Relaxed crystal structures

CuInTeS (I212121), relaxed in r2SCAN:
{"group": "I2_12_12_1", "cell": {"a": 5.864, "b": 5.913, "c": 11.778}, "sites": [["Cu", "4c", 0, 0.25, 0.1509], ["In", "4c", 0, 0.25, 0.6345], ["Te", "4b", 0.25, 0.4568, 0], ["S", "4a", 0.23, 0, 0.25]]}

AgInTeS (I212121), relaxed in r2SCAN:
{"group": "I2_12_12_1", "cell": {"a": 6.079, "b": 6.333, "c": 12.029}, "sites": [["Ag", "4c", 0, 0.25, 0.0954], ["In", "4c", 0, 0.25, 0.6181], ["Te", "4a", 0.7694, 0, 0.25], ["S", "4b", 0.25, 0.9752, 0]]}
